Relaxed structures from a DFT study of these cases:
- (1-ethyl-1,4-cyclohexadiene)(ethylbenzene)ruthenium adsorbed on a full inhibitor layer of acetylacetone (enol) (bound by Hacac → C5H7O2* + ½ H2; 3.4 per nm²) on bare TiN(100)
- the reaction [C5H7O2]* + Ru(PhEt)(Et-chd) → [C5H7O2]Ru(PhEt)* + Et-chd (Ru(PhEt)(Et-chd) = (1-ethyl-1,4-cyclohexadiene)(ethylbenzene)ruthenium) at a full inhibitor layer of acetylacetone (enol) (bound by Hacac → C5H7O2* + ½ H2; 3.4 per nm²) on bare TiN(100)
- the reaction Ru(PhEt)(Et-chd) → Ru(PhEt)* + Et-chd* (Ru(PhEt)(Et-chd) = (1-ethyl-1,4-cyclohexadiene)(ethylbenzene)ruthenium) at a full inhibitor layer of acetylacetone (enol) (bound by Hacac → C5H7O2* + ½ H2; 3.4 per nm²) on bare TiN(100)
- (1-ethyl-1,4-cyclohexadiene)(ethylbenzene)ruthenium adsorbed on a full inhibitor layer of acetylacetone (enol) (bound by Hacac → C5H7O2* + ½ H2; 3.4 per nm²), less one molecule per cell, on bare TiN(100)
- the reaction [C5H7O2]* + Ru(PhEt)(Et-chd) → [C5H7O2]Ru(PhEt)* + Et-chd (Ru(PhEt)(Et-chd) = (1-ethyl-1,4-cyclohexadiene)(ethylbenzene)ruthenium) at a full inhibitor layer of acetylacetone (enol) (bound by Hacac → C5H7O2* + ½ H2; 3.4 per nm²), less one molecule per cell, on bare TiN(100)

They can include metastable forms and reference structures, such as a clean host or a free molecule. Learned potentials proposed many of the starting structures, and made any amorphous part.

A slab (C33H45N80O10RuTi80), relaxed in r2SCAN+rVV10 with the first 80 atoms held:
249
Lattice="13.3585 0 0 0 13.3585 0 0 0 30" pbc="T T F"
N 0 0 6
N 6.679 0 6
Ti 4.676 0.668 6
Ti 11.355 0.668 6
N 2.672 1.336 6
N 9.351 1.336 6
Ti 0.668 2.004 6
Ti 7.347 2.004 6
N 5.343 2.672 6
N 12.023 2.672 6
Ti 3.34 3.34 6
Ti 10.019 3.34 6
N 1.336 4.008 6
N 8.015 4.008 6
Ti 6.011 4.676 6
Ti 12.691 4.676 6
N 4.008 5.343 6
N 10.687 5.343 6
Ti 2.004 6.011 6
Ti 8.683 6.011 6
N 0 6.679 6
N 6.679 6.679 6
Ti 4.676 7.347 6
Ti 11.355 7.347 6
N 2.672 8.015 6
N 9.351 8.015 6
Ti 0.668 8.683 6
Ti 7.347 8.683 6
N 5.343 9.351 6
N 12.023 9.351 6
Ti 3.34 10.019 6
Ti 10.019 10.019 6
N 1.336 10.687 6
N 8.015 10.687 6
Ti 6.011 11.355 6
Ti 12.691 11.355 6
N 4.008 12.023 6
N 10.687 12.023 6
Ti 2.004 12.691 6
Ti 8.683 12.691 6
Ti 0 0 8.112
Ti 6.679 0 8.112
N 4.676 0.668 8.112
N 11.355 0.668 8.112
Ti 2.672 1.336 8.112
Ti 9.351 1.336 8.112
N 0.668 2.004 8.112
N 7.347 2.004 8.112
Ti 5.343 2.672 8.112
Ti 12.023 2.672 8.112
N 3.34 3.34 8.112
N 10.019 3.34 8.112
Ti 1.336 4.008 8.112
Ti 8.015 4.008 8.112
N 6.011 4.676 8.112
N 12.691 4.676 8.112
Ti 4.008 5.343 8.112
Ti 10.687 5.343 8.112
N 2.004 6.011 8.112
N 8.683 6.011 8.112
Ti 0 6.679 8.112
Ti 6.679 6.679 8.112
N 4.676 7.347 8.112
N 11.355 7.347 8.112
Ti 2.672 8.015 8.112
Ti 9.351 8.015 8.112
N 0.668 8.683 8.112
N 7.347 8.683 8.112
Ti 5.343 9.351 8.112
Ti 12.023 9.351 8.112
N 3.34 10.019 8.112
N 10.019 10.019 8.112
Ti 1.336 10.687 8.112
Ti 8.015 10.687 8.112
N 6.011 11.355 8.112
N 12.691 11.355 8.112
Ti 4.008 12.023 8.112
Ti 10.687 12.023 8.112
N 2.004 12.691 8.112
N 8.683 12.691 8.112
N 0 0.002 10.241
N 6.678 0.006 10.241
Ti 4.643 0.663 10.224
Ti 11.317 0.653 10.224
Ti 0.7 2.005 10.228
Ti 7.375 2.017 10.238
N 5.343 2.676 10.24
N 12.021 2.669 10.236
Ti 3.314 3.333 10.24
Ti 9.99 3.331 10.229
Ti 6.042 4.697 10.217
Ti 12.722 4.681 10.216
N 4.006 5.34 10.248
N 10.687 5.338 10.243
Ti 1.981 6.023 10.235
Ti 8.654 5.995 10.213
Ti 4.672 7.349 10.236
Ti 11.38 7.34 10.224
N 9.36 8.013 10.235
Ti 0.693 8.673 10.228
Ti 7.341 8.651 10.203
N 12.03 9.349 10.236
N 5.339 9.35 10.24
Ti 3.32 10.026 10.229
Ti 10.026 10.047 10.207
N 8.009 10.687 10.236
Ti 12.696 11.349 10.226
Ti 5.99 11.359 10.222
Ti 2.033 12.683 10.226
Ti 8.711 12.707 10.217
N 2.673 1.334 10.27
N 9.35 1.339 10.269
N 1.337 4.01 10.263
N 8.014 4.007 10.268
N 0 6.683 10.257
N 6.672 6.682 10.262
N 2.678 8.014 10.272
N 1.333 10.687 10.262
N 4.011 12.018 10.261
N 10.694 12.021 10.257
Ti 5.34 2.671 12.222
Ti 12.014 2.668 12.208
Ti 10.687 5.348 12.223
Ti 4.007 5.357 12.232
Ti 9.353 8.014 12.21
Ti 5.35 9.343 12.227
Ti 12.021 9.351 12.219
Ti 8.021 10.683 12.208
Ti 13.354 13.348 12.215
Ti 6.68 13.351 12.216
N 4.699 0.67 12.323
N 11.378 0.67 12.329
N 0.651 1.993 12.333
N 7.332 1.999 12.344
N 5.992 4.677 12.304
N 12.663 4.668 12.299
N 2.019 6.005 12.32
N 8.712 6.024 12.32
N 0.653 8.688 12.299
N 7.361 8.701 12.33
N 3.355 10.009 12.306
N 10.012 9.994 12.336
N 6.039 11.343 12.349
N 12.687 11.353 12.321
N 1.99 12.696 12.301
N 8.661 12.677 12.317
Ti 2.671 1.322 12.433
Ti 9.352 1.329 12.437
N 3.354 3.352 12.372
N 10.03 3.356 12.362
Ti 1.342 3.993 12.392
Ti 8.012 4.014 12.422
Ti 0.01 6.67 12.39
N 4.679 7.344 12.35
N 11.334 7.352 12.353
Ti 2.664 8.032 12.445
Ti 1.339 10.692 12.42
Ti 4.009 12.019 12.411
Ti 10.683 12.02 12.415
Ti 6.705 6.684 12.477
O 2.754 1.239 14.43
O 9.46 1.235 14.406
O 1.016 4.099 14.385
O 7.726 4.163 14.442
O 6.787 6.742 14.375
O 13.284 6.708 14.382
O 2.534 8.096 14.407
O 1.314 10.709 14.357
O 4.042 12.021 14.36
O 10.628 11.974 14.365
H 5.377 2.126 14.554
H 12.126 2.154 14.787
H 0.457 1.77 15.146
H 7.042 1.775 15.052
C 0.022 3.873 15.142
C 6.589 3.866 15.092
C 6.19 2.427 15.239
C 12.995 2.437 15.402
C 6.141 6.288 15.442
C 12.685 6.25 15.401
C 5.714 4.906 15.514
H 4.613 7.739 15.456
C 9.767 1.133 15.637
C 3.185 1.198 15.626
C 2.128 8.155 15.61
C 1.267 10.517 15.61
C 10.523 12.105 15.624
C 4.259 12.288 15.58
C 12.624 4.892 15.741
H 11.26 7.798 15.667
H 10.082 3.216 15.883
H 2.85 3.294 15.865
H 2.714 6.111 15.871
H 5.919 10.989 15.885
H 13.298 12.155 15.953
H 4.838 4.64 16.097
C 5.389 7.379 16.136
H 11.75 10.419 16.095
C 3.882 0.126 16.201
H 5.792 2.238 16.236
C 1.609 9.307 16.225
H 10.023 10.131 16.218
C 12.021 7.282 16.261
H 6.067 8.208 16.332
H 4.365 10.306 16.347
C 10.181 13.302 16.26
H 12.672 2.285 16.433
C 9.654 2.385 16.448
C 2.246 6.907 16.447
C 10.808 10.865 16.423
C 4.964 11.221 16.367
C 0.803 11.688 16.431
C 2.897 2.401 16.489
H 11.952 4.607 16.541
H 12.766 8.04 16.52
H 1.6 12.437 16.457
H 8.598 2.659 16.608
Ru 7.567 5.007 16.58
H 9.481 7.22 16.667
H 1.26 6.562 16.765
H 1.919 2.291 16.968
H 4.948 7.057 17.075
H 7.984 9.385 17.068
H 4.153 0.235 17.244
H 11.576 6.874 17.165
H 3.638 2.519 17.28
C 8.803 6.722 17.348
H 1.437 9.24 17.293
H 10.267 13.325 17.34
H 10.137 2.3 17.423
H 2.82 7.101 17.354
H 5.144 11.513 17.4
H 10.841 11.05 17.496
H 0.553 11.408 17.454
H 10.161 5.008 17.701
C 9.191 5.452 17.89
C 7.888 7.56 18.129
C 8.083 9.043 18.11
H 9.122 9.27 18.381
C 8.156 4.755 18.569
C 6.892 5.445 18.614
H 6.094 9.641 18.726
C 6.928 6.896 18.801
H 7.316 10.903 18.9
H 8.285 3.75 18.955
H 6.05 4.894 19.021
C 7.134 9.831 18.997
H 6.202 7.388 19.437
H 7.261 9.56 20.047
